Relaxed surfaces of RhIrP (Pnma)

Miller indices refer to the conventional cell with roughly a = 6.0 Å, b = 3.9 Å, c = 6.9 Å. A slab's termination, or an adsorbate's site, needn't be the most stable one. Unless it was free, the lattice is the bulk crystal's, which may come from another functional.

A (210) slab (20 Ir, 20 P and 20 Rh atoms), relaxed in r2SCAN:
60
Lattice="6.9443 0 0 0 9.8653 0 0 0 25.0703" pbc="T T F"
P 0.846 0.334 7.332
P 2.626 5.266 7.332
Rh 2.276 2.506 7.522
Rh 1.197 7.439 7.522
Ir 0.489 4.677 7.779
Ir 2.983 9.61 7.779
Ir 6.51 2.155 7.98
Ir 3.906 7.087 7.98
Rh 4.51 4.251 8.215
Rh 5.907 9.184 8.215
P 4.284 1.731 8.26
P 6.133 6.664 8.26
P 0.709 3.371 9.62
P 2.763 8.304 9.62
Rh 1.16 0.523 9.763
Rh 2.312 5.456 9.763
Ir 4.146 0.415 10.198
Ir 2.84 2.774 10.15
Ir 6.27 5.348 10.198
Ir 0.632 7.706 10.15
Rh 5.74 2.68 10.637
Rh 4.677 7.613 10.637
P 4.2 4.679 10.746
P 6.217 9.612 10.746
P 2.652 1.383 11.989
P 0.821 6.316 11.989
Rh 1.067 3.882 12.058
Rh 2.405 8.814 12.058
Ir 0.407 1.088 12.406
Ir 3.065 6.021 12.406
Ir 3.879 3.344 12.664
Ir 6.537 8.277 12.664
Rh 4.54 0.55 13.012
Rh 5.877 5.483 13.012
P 6.124 3.049 13.081
P 4.293 7.982 13.081
P 2.745 4.685 14.324
P 0.728 9.618 14.324
Rh 2.268 1.752 14.433
Rh 1.204 6.684 14.433
Ir 6.312 1.658 14.92
Ir 0.674 4.017 14.872
Ir 4.105 6.591 14.92
Ir 2.798 8.95 14.872
Rh 4.632 3.909 15.307
Rh 5.784 8.842 15.307
P 4.181 1.061 15.45
P 6.235 5.993 15.45
P 0.811 2.701 16.81
P 2.661 7.634 16.81
Rh 1.037 0.181 16.855
Rh 2.435 5.114 16.855
Ir 3.038 2.277 17.09
Ir 0.434 7.21 17.09
Ir 6.455 4.688 17.292
Ir 3.962 9.62 17.292
Rh 5.748 1.925 17.549
Rh 4.669 6.858 17.549
P 4.318 4.098 17.739
P 6.099 9.031 17.739

A (001) slab (8 Ir, 8 P and 8 Rh atoms), relaxed in r2SCAN:
24
Lattice="3.924 0 0 0 5.9779 0 0 0 26.9487" pbc="T T F"
Rh 0.981 3.044 7.28
P 2.943 1.368 7.475
Ir 2.943 5.028 7.885
Ir 0.981 0.784 8.738
P 0.981 4.466 8.963
Rh 2.943 2.594 9.463
Rh 2.943 5.913 10.698
P 0.981 1.579 10.89
Ir 0.981 3.886 11.156
Ir 2.943 2.273 12.329
P 2.943 4.562 12.489
Rh 0.981 0.372 12.82
Rh 0.981 3.361 14.128
P 2.943 1.573 14.459
Ir 2.943 5.262 14.62
Ir 0.981 0.897 15.792
P 0.981 4.568 16.059
Rh 2.943 2.924 16.251
Rh 2.943 5.583 17.486
P 0.981 1.477 17.986
Ir 0.981 3.773 18.211
Ir 2.943 2.039 19.064
P 2.943 4.357 19.473
Rh 0.981 0.055 19.669

A (100) slab (8 Ir, 8 P and 8 Rh atoms), relaxed in r2SCAN:
24
Lattice="3.924 0 0 0 6.9443 0 0 0 25.8116" pbc="T T F"
Rh 0.981 4.891 7.262
P 2.943 6.144 7.709
Ir 0.981 0.488 8.133
P 0.981 2.796 8.245
Ir 2.943 4.035 8.908
Rh 2.943 1.158 10.048
Rh 0.981 5.867 10.289
Ir 0.981 3.108 10.637
P 2.943 4.292 11.215
P 0.981 0.902 11.367
Ir 2.943 6.29 12.188
Rh 2.943 2.401 12.492
Rh 0.981 4.543 13.319
Ir 0.981 0.654 13.623
P 2.943 6.042 14.445
P 0.981 2.653 14.597
Ir 2.943 3.836 15.175
Rh 2.943 1.078 15.522
Rh 0.981 5.786 15.764
Ir 0.981 2.909 16.903
P 2.943 4.149 17.567
Ir 2.943 6.456 17.678
P 0.981 0.801 18.103
Rh 2.943 2.054 18.549

A (101) slab (12 Ir, 12 P and 12 Rh atoms), relaxed in r2SCAN:
36
Lattice="3.924 0 0 0 9.1629 0 0 0 26.8681" pbc="T T F"
P 0.981 6.7 7.312
Rh 2.943 8.836 7.448
P 0.981 0.979 7.821
Ir 2.943 2.292 7.921
Rh 0.981 4.423 7.986
Ir 2.943 6.26 8.536
P 2.943 4.089 9.283
Ir 0.981 8.077 9.258
Ir 0.981 2.408 9.818
Rh 2.943 0.553 10.285
P 2.943 7.491 10.491
Rh 0.981 5.544 10.674
Rh 2.943 3.568 11.434
P 0.981 1.534 11.845
Rh 0.981 8.479 12.214
Ir 2.943 6.37 12.446
P 0.981 4.972 12.844
Ir 2.943 1.01 13.158
Ir 0.981 2.89 13.711
P 2.943 8.091 14.024
Ir 0.981 6.693 14.422
Rh 2.943 4.584 14.654
P 2.943 2.366 15.023
Rh 0.981 0.332 15.434
Rh 2.943 7.519 16.194
P 0.981 5.572 16.377
Rh 0.981 3.347 16.583
Ir 2.943 1.492 17.05
Ir 2.943 4.986 17.61
P 0.981 8.974 17.585
Ir 0.981 6.803 18.332
Ir 0.981 1.608 18.947
Rh 2.943 8.64 18.882
P 2.943 2.921 19.047
Rh 0.981 4.227 19.421
P 2.943 6.363 19.556

A (210) slab (16 Ir, 16 P and 16 Rh atoms), relaxed in RPBE:
48
Lattice="7.0233 0 0 0 9.9783 0 0 0 22.7729" pbc="T T F"
P 0.854 0.388 7.295
P 2.658 5.377 7.295
Rh 2.264 2.465 7.523
Rh 1.248 7.454 7.523
Ir 0.514 4.676 7.771
Ir 2.998 9.665 7.771
Ir 6.51 2.207 7.939
Ir 4.025 7.196 7.939
Rh 4.56 4.349 8.167
Rh 5.975 9.338 8.167
P 4.306 1.679 8.265
P 6.229 6.668 8.265
P 0.779 3.33 9.623
P 2.733 8.319 9.623
Rh 1.147 0.599 9.738
Rh 2.364 5.588 9.738
Ir 3.001 2.866 10.124
Ir 0.511 7.855 10.124
Ir 4.125 0.335 10.238
Ir 6.41 5.324 10.238
Rh 5.941 2.521 10.719
Rh 4.594 7.51 10.719
P 4.26 4.843 10.773
P 6.275 9.832 10.773
P 2.763 1.493 12
P 0.749 6.482 12
Rh 1.083 3.814 12.054
Rh 2.429 8.803 12.054
Ir 0.613 1.011 12.535
Ir 2.898 6.001 12.535
Ir 4.022 3.47 12.649
Ir 6.513 8.459 12.649
Rh 4.659 0.747 13.034
Rh 5.876 5.736 13.034
P 6.245 3.005 13.15
P 4.29 7.994 13.15
P 2.717 4.657 14.508
P 0.794 9.646 14.508
Rh 2.463 1.987 14.606
Rh 1.048 6.976 14.606
Ir 0.513 4.129 14.834
Ir 2.999 9.118 14.834
Ir 6.509 1.659 15.002
Ir 4.026 6.648 15.002
Rh 4.76 3.871 15.249
Rh 5.775 8.86 15.249
P 4.366 0.958 15.478
P 6.169 5.948 15.478

A (210) slab with H added as an adsorbate (1 H, 16 Ir, 16 P and 16 Rh atoms), relaxed in RPBE with the first 28 atoms held:
49
Lattice="7.0233 0 0 0 9.9783 0 0 0 22.7729" pbc="T T F"
P 0.854 0.388 6.045
P 2.658 5.377 6.045
Rh 2.264 2.465 6.273
Rh 1.248 7.454 6.273
Ir 0.514 4.676 6.521
Ir 2.998 9.665 6.521
Ir 6.51 2.207 6.689
Ir 4.025 7.196 6.689
Rh 4.56 4.349 6.917
Rh 5.975 9.338 6.917
P 4.306 1.679 7.015
P 6.229 6.668 7.015
P 0.779 3.33 8.373
P 2.733 8.319 8.373
Rh 1.147 0.599 8.488
Rh 2.364 5.588 8.488
Ir 3.001 2.866 8.874
Ir 0.511 7.855 8.874
Ir 4.125 0.335 8.988
Ir 6.41 5.324 8.988
Rh 5.941 2.521 9.469
P 4.26 4.843 9.523
Rh 4.594 7.51 9.469
P 6.275 9.832 9.523
P 2.763 1.493 10.75
P 0.749 6.482 10.75
Rh 1.083 3.814 10.804
Rh 2.429 8.803 10.804
Ir 0.607 1.017 11.268
Ir 2.916 6.01 11.276
Ir 3.999 3.458 11.396
Ir 6.496 8.446 11.391
Rh 4.624 0.702 11.796
Rh 5.9 5.679 11.805
P 6.233 3.033 11.892
P 4.277 8.022 11.94
P 2.725 4.658 13.248
Rh 1.016 6.974 13.339
P 0.789 9.684 13.251
Rh 2.451 1.966 13.379
Ir 0.54 4.117 13.587
Ir 6.508 1.674 13.732
Ir 2.97 9.155 13.66
Ir 4.044 6.634 13.778
Rh 4.766 3.878 13.986
Rh 5.788 8.888 13.979
P 4.374 1 14.235
P 6.181 5.928 14.235
H 3.038 7.793 14.782

A (210) slab with H added as an adsorbate (1 H, 16 Ir, 16 P and 16 Rh atoms), relaxed in RPBE with the first 28 atoms held:
49
Lattice="7.0233 0 0 0 9.9783 0 0 0 22.7729" pbc="T T F"
P 0.854 0.388 6.045
P 2.658 5.377 6.045
Rh 2.264 2.465 6.273
Rh 1.248 7.454 6.273
Ir 0.514 4.676 6.521
Ir 2.998 9.665 6.521
Ir 6.51 2.207 6.689
Ir 4.025 7.196 6.689
Rh 4.56 4.349 6.917
Rh 5.975 9.338 6.917
P 4.306 1.679 7.015
P 6.229 6.668 7.015
P 0.779 3.33 8.373
P 2.733 8.319 8.373
Rh 1.147 0.599 8.488
Rh 2.364 5.588 8.488
Ir 3.001 2.866 8.874
Ir 0.511 7.855 8.874
Ir 4.125 0.335 8.988
Ir 6.41 5.324 8.988
Rh 5.941 2.521 9.469
P 4.26 4.843 9.523
Rh 4.594 7.51 9.469
P 6.275 9.832 9.523
P 2.763 1.493 10.75
P 0.749 6.482 10.75
Rh 1.083 3.814 10.804
Rh 2.429 8.803 10.804
Ir 0.6 1.025 11.284
Ir 2.899 5.991 11.272
Ir 4.036 3.449 11.39
Ir 6.533 8.456 11.387
Rh 4.537 0.607 11.837
Rh 5.854 5.734 11.768
P 6.247 3.003 11.881
P 4.295 8.083 11.94
Rh 2.418 2.033 13.328
P 2.672 4.691 13.254
Rh 1.01 6.951 13.319
P 0.734 9.696 13.276
Ir 0.471 4.14 13.575
Ir 6.457 1.682 13.748
Ir 4.009 6.667 13.72
Ir 2.885 9.17 13.776
Rh 4.706 3.895 13.993
Rh 5.728 8.877 13.963
P 4.309 1.027 14.22
P 6.133 5.959 14.214
H 2.543 8.574 15.214

A (210) slab with S added as an adsorbate (16 Ir, 16 P, 16 Rh and 1 S atoms), relaxed in RPBE with the first 28 atoms held:
49
Lattice="7.0233 0 0 0 9.9783 0 0 0 22.7729" pbc="T T F"
P 0.854 0.388 6.045
P 2.658 5.377 6.045
Rh 2.264 2.465 6.273
Rh 1.248 7.454 6.273
Ir 0.514 4.676 6.521
Ir 2.998 9.665 6.521
Ir 6.51 2.207 6.689
Ir 4.025 7.196 6.689
Rh 4.56 4.349 6.917
Rh 5.975 9.338 6.917
P 4.306 1.679 7.015
P 6.229 6.668 7.015
P 0.779 3.33 8.373
P 2.733 8.319 8.373
Rh 1.147 0.599 8.488
Rh 2.364 5.588 8.488
Ir 3.001 2.866 8.874
Ir 0.511 7.855 8.874
Ir 4.125 0.335 8.988
Ir 6.41 5.324 8.988
Rh 5.941 2.521 9.469
P 4.26 4.843 9.523
Rh 4.594 7.51 9.469
P 6.275 9.832 9.523
P 2.763 1.493 10.75
P 0.749 6.482 10.75
Rh 1.083 3.814 10.804
Rh 2.429 8.803 10.804
Ir 0.586 1.042 11.247
Ir 2.88 5.995 11.303
Ir 4.028 3.453 11.402
Ir 6.57 8.459 11.404
Rh 5.832 5.788 11.775
Rh 4.478 0.543 11.874
P 6.236 3.008 11.856
P 4.303 8.027 11.965
P 2.642 4.533 13.178
P 0.681 9.704 13.224
Rh 2.399 1.974 13.334
Ir 0.428 4.091 13.575
Rh 0.878 6.913 13.623
Ir 6.413 1.654 13.703
Ir 3.954 6.603 13.806
Ir 2.81 9.135 13.796
Rh 5.655 8.898 13.941
Rh 4.627 3.818 14.077
P 6.021 5.791 14.241
P 4.277 1.011 14.25
S 2.385 7.449 15.285

A (210) slab with S added as an adsorbate (16 Ir, 16 P, 16 Rh and 1 S atoms), relaxed in RPBE with the first 28 atoms held:
49
Lattice="7.0233 0 0 0 9.9783 0 0 0 22.7729" pbc="T T F"
P 0.854 0.388 6.045
P 2.658 5.377 6.045
Rh 2.264 2.465 6.273
Rh 1.248 7.454 6.273
Ir 0.514 4.676 6.521
Ir 2.998 9.665 6.521
Ir 6.51 2.207 6.689
Ir 4.025 7.196 6.689
Rh 4.56 4.349 6.917
Rh 5.975 9.338 6.917
P 4.306 1.679 7.015
P 6.229 6.668 7.015
P 0.779 3.33 8.373
P 2.733 8.319 8.373
Rh 1.147 0.599 8.488
Rh 2.364 5.588 8.488
Ir 3.001 2.866 8.874
Ir 0.511 7.855 8.874
Ir 4.125 0.335 8.988
Ir 6.41 5.324 8.988
Rh 5.941 2.521 9.469
P 4.26 4.843 9.523
Rh 4.594 7.51 9.469
P 6.275 9.832 9.523
P 2.763 1.493 10.75
P 0.749 6.482 10.75
Rh 1.083 3.814 10.804
Rh 2.429 8.803 10.804
Ir 0.624 0.988 11.324
Ir 2.914 5.988 11.3
Ir 4.021 3.479 11.405
Ir 6.457 8.463 11.379
Rh 4.766 0.819 11.709
Rh 5.88 5.706 11.741
P 6.254 3.042 11.936
P 4.278 7.932 11.869
Rh 1.189 7.161 13.154
Rh 2.504 1.965 13.296
P 2.76 4.648 13.308
P 0.97 9.743 13.312
Ir 3.19 9.149 13.583
Ir 0.484 4.407 13.732
Ir 6.6 1.705 13.841
Ir 4.083 6.61 13.775
Rh 4.788 3.762 14.036
P 4.439 1.004 14.104
P 6.306 6.404 14.129
Rh 6.013 8.805 14.055
S 6.628 3.283 15.562
